Relaxed surfaces of Sc3SnN (Pm-3m)

Miller indices refer to the conventional cell with roughly a = 4.4 Å. A slab's termination, or an adsorbate's site, needn't be the most stable one. Unless it was free, the lattice is the bulk crystal's, which may come from another functional.

A (100) slab (4 N, 12 Sc and 4 Sn atoms), relaxed in PBEsol with the first 10 atoms held:
20
Lattice="4.4043 0 0 0 4.4043 0 0 0 30.3151" pbc="T T F"
Sn 0 0 11.854
Sc 2.202 2.202 11.854
Sc 2.202 0 14.056
Sc 0 2.202 14.056
N 2.202 2.202 14.056
Sn 0 0 16.259
Sc 2.202 2.202 16.259
Sc 2.202 0 18.461
Sc 0 2.202 18.461
N 2.202 2.202 18.461
Sn 0 0 7.484
Sc 2.202 2.202 7.478
N 2.202 2.202 9.631
Sc 2.202 0 9.652
Sc 0 2.202 9.652
Sc 2.202 2.202 20.645
Sn 0 0 20.712
Sc 2.202 0 22.885
Sc 0 2.202 22.885
N 2.202 2.202 22.865

A (110) slab (5 N, 15 Sc and 5 Sn atoms), relaxed in PBEsol:
25
Lattice="4.4043 0 0 0 6.2287 0 0 0 30.4716" pbc="T T F"
Sc 2.202 1.595 7.68
N 2.202 0.087 9.015
Sn 0 3.046 9.003
Sc 0 6.131 8.973
Sc 2.202 4.589 10.424
Sc 2.202 1.516 10.676
Sc 0 3.149 12.144
N 2.202 3.136 12.114
Sn 0 6.224 12.096
Sc 2.202 1.603 13.714
Sc 2.202 4.713 13.654
Sc 0 0.013 15.236
N 2.202 0.012 15.236
Sn 0 3.14 15.236
Sc 2.202 1.603 16.757
Sc 2.202 4.713 16.818
Sc 0 3.149 18.328
N 2.202 3.136 18.357
Sn 0 6.224 18.376
Sc 2.202 1.516 19.796
Sc 2.202 4.589 20.048
N 2.202 0.087 21.456
Sn 0 3.046 21.469
Sc 0 6.131 21.499
Sc 2.202 1.595 22.792

A (310) slab (8 N, 24 Sc and 8 Sn atoms), relaxed in PBEsol with the first 15 atoms held:
40
Lattice="4.4043 0 0 0 13.9277 0 0 0 26.7385" pbc="T T F"
Sc 2.202 6.267 11.628
Sc 2.202 13.231 11.628
Sc 0 4.178 12.325
N 2.202 4.178 12.325
Sn 0 11.142 12.325
Sc 2.202 2.089 13.021
Sc 2.202 9.053 13.021
Sc 0 0 13.717
N 2.202 0 13.717
Sn 0 6.964 13.717
Sc 2.202 4.875 14.414
Sc 2.202 11.839 14.414
Sn 0 2.786 15.11
Sc 0 9.749 15.11
N 2.202 9.749 15.11
Sc 2.202 11.615 7.593
Sn 0 9.729 8.204
Sc 2.202 0.558 8.81
Sc 2.202 7.662 8.896
N 2.202 12.508 9.509
Sn 0 5.622 9.583
Sc 0 12.489 9.589
Sc 2.202 3.627 10.226
Sc 2.202 10.43 10.293
Sn 0 1.433 10.791
N 2.202 8.342 10.931
Sc 0 8.355 10.957
Sc 2.202 0.717 15.77
Sc 2.202 7.637 15.921
N 2.202 5.512 16.468
Sn 0 12.578 16.512
Sc 0 5.603 16.68
Sc 2.202 3.493 17.216
Sc 2.202 10.383 17.253
Sc 0 1.449 17.849
Sn 0 8.423 17.842
N 2.202 1.423 17.88
Sc 2.202 13.293 18.584
N 2.202 11.32 19.143
Sc 0 11.096 19.268

A (111) slab (6 N, 18 Sc and 6 Sn atoms), relaxed in PBEsol with the first 10 atoms held:
30
Lattice="6.2287 0 0 3.1143 5.3942 0 0 0 28.8856" pbc="T T F"
Sn 0 0 12.536
Sc 3.114 0 12.536
Sc 1.557 2.697 12.536
Sc 4.671 2.697 12.536
N 3.114 1.798 13.807
Sc 1.557 0.899 15.079
Sc 4.671 0.899 15.079
Sc 3.114 3.596 15.079
Sn 6.229 3.596 15.079
N 0 0 16.35
Sc 1.502 0.867 7.435
Sc 4.726 0.867 7.435
Sn 6.229 3.596 7.353
Sc 3.114 3.659 7.435
N 0 0 8.733
Sn 3.114 1.798 9.904
Sc 6.229 1.8 10.005
Sc 4.673 4.494 10.005
Sc 7.784 4.494 10.005
N 6.229 3.596 11.267
Sn 3.114 1.798 17.634
Sc 6.229 1.799 17.631
Sc 4.672 4.495 17.631
Sc 7.785 4.495 17.631
N 6.229 3.596 18.903
Sn 0 0 20.173
Sc 3.114 0.004 20.27
Sc 1.56 2.695 20.27
Sc 4.668 2.695 20.27
N 3.114 1.798 21.039
